Relaxed structures: InAs/In0.5Al0.5As0.8125Sb0.1875 on AlSb(001)

Each layer is strained to the substrate's lattice, and an alloy is one quasirandom cell.

Bulk In0.5Al0.5As0.8125Sb0.1875, strained in its (001) plane (8 Al, 13 As, 8 In and 3 Sb atoms), relaxed in r2SCAN+rVV10:
32
Lattice="8.7186 0 0 0 8.7186 0 0 0 11.447" pbc="T T T"
Al 4.299 0 0.574
Al 4.373 4.36 0.635
In 0.057 0.067 0.665
Al 8.686 4.295 0.713
As 2.2 4.318 1.912
As 2.32 0.036 2.038
As 6.5 4.418 2.014
Sb 6.408 8.646 2.155
In 2.309 6.492 3.441
Al 6.403 6.381 3.525
In 2.242 2.224 3.554
In 6.5 2.305 3.635
Sb 8.641 6.522 4.919
As 0.028 2.198 5.044
As 4.448 6.396 5.039
As 4.348 2.299 5.152
Al 4.379 4.363 6.5
In 4.399 8.697 6.469
In 8.685 0.048 6.572
In 8.704 4.317 6.6
As 2.325 4.451 7.875
As 6.394 4.339 7.988
As 2.216 8.644 7.978
As 6.502 0.031 8.095
Al 2.319 6.506 9.249
In 2.232 2.233 9.345
Al 6.4 6.519 9.285
Al 6.478 2.216 9.372
Sb 0.014 6.433 10.594
As 8.617 2.302 10.689
As 4.341 6.528 10.716
As 4.453 2.194 10.808

A superlattice of the two layers (12 Al, 43 As, 36 In and 5 Sb atoms), relaxed in r2SCAN:
96
Lattice="8.7186 0 0 0 8.7186 0 0 0 35.177" pbc="T T T"
In 4.385 8.684 0.703
In 8.716 0.061 0.758
In 0.029 4.289 0.815
In 4.354 4.376 0.79
As 2.204 8.707 2.225
As 6.535 0.005 2.255
As 6.543 4.342 2.278
As 2.197 4.356 2.306
In 2.207 2.153 3.762
In 6.524 2.169 3.777
In 6.552 6.538 3.755
In 2.18 6.553 3.768
As 0.01 2.17 5.246
As 4.361 2.17 5.287
As 0.003 6.542 5.264
As 4.368 6.54 5.256
In 0.002 0.002 6.759
In 0.005 4.352 6.752
In 4.359 4.363 6.765
In 4.362 8.708 6.771
As 2.178 4.36 8.264
As 6.544 4.359 8.258
As 2.177 8.716 8.26
As 6.545 8.717 8.256
In 2.176 2.176 9.76
In 6.54 2.174 9.753
In 2.173 6.542 9.763
In 6.542 6.544 9.756
As 4.361 2.166 11.25
As 8.713 2.173 11.26
As 8.714 6.548 11.264
As 4.36 6.556 11.252
In 4.366 4.36 12.717
In 8.701 4.36 12.745
In 4.352 0.004 12.778
In 8.715 0.002 12.776
As 2.187 4.358 14.194
As 6.519 4.365 14.241
As 2.171 0.009 14.289
As 6.535 0.001 14.284
In 2.177 2.228 15.746
In 2.188 6.498 15.726
In 6.521 2.2 15.758
In 6.512 6.526 15.769
As 0.01 6.433 17.22
As 4.344 2.205 17.278
As 8.711 2.296 17.25
As 4.328 6.528 17.292
Al 4.266 0.02 18.514
Al 4.35 4.356 18.584
Al 8.705 4.382 18.604
In 0.066 8.711 18.603
As 2.186 4.345 19.853
As 6.511 4.425 19.911
As 2.311 0.023 19.993
Sb 6.4 8.654 20.061
Al 6.392 6.383 21.428
In 2.317 6.492 21.398
In 2.218 2.235 21.472
In 6.522 2.314 21.538
Sb 8.627 6.527 22.834
As 0.024 2.201 22.98
As 4.353 2.305 23.042
As 4.463 6.4 22.969
Al 4.385 4.358 24.41
In 4.403 8.712 24.382
In 8.68 0.043 24.495
In 8.7 4.327 24.52
As 2.33 4.45 25.783
As 6.39 4.337 25.904
As 2.22 8.644 25.892
As 6.499 0.033 26.016
Al 2.327 6.503 27.158
Al 6.396 6.515 27.197
In 2.236 2.236 27.258
Al 6.479 2.22 27.287
Sb 0.015 6.421 28.493
As 8.618 2.309 28.596
As 4.344 6.524 28.63
As 4.457 2.195 28.725
Al 4.303 8.715 29.931
In 0.051 0.061 29.991
Al 4.375 4.36 30.001
Al 8.685 4.294 30.077
As 2.202 4.315 31.272
As 2.307 0.034 31.362
As 6.499 4.421 31.392
Sb 6.425 8.635 31.501
In 2.291 6.506 32.776
In 2.236 2.206 32.895
Al 6.422 6.389 32.903
In 6.51 2.285 32.988
Sb 8.663 6.506 34.314
As 0.036 2.2 34.396
As 4.429 6.485 34.355
As 4.345 2.208 34.479
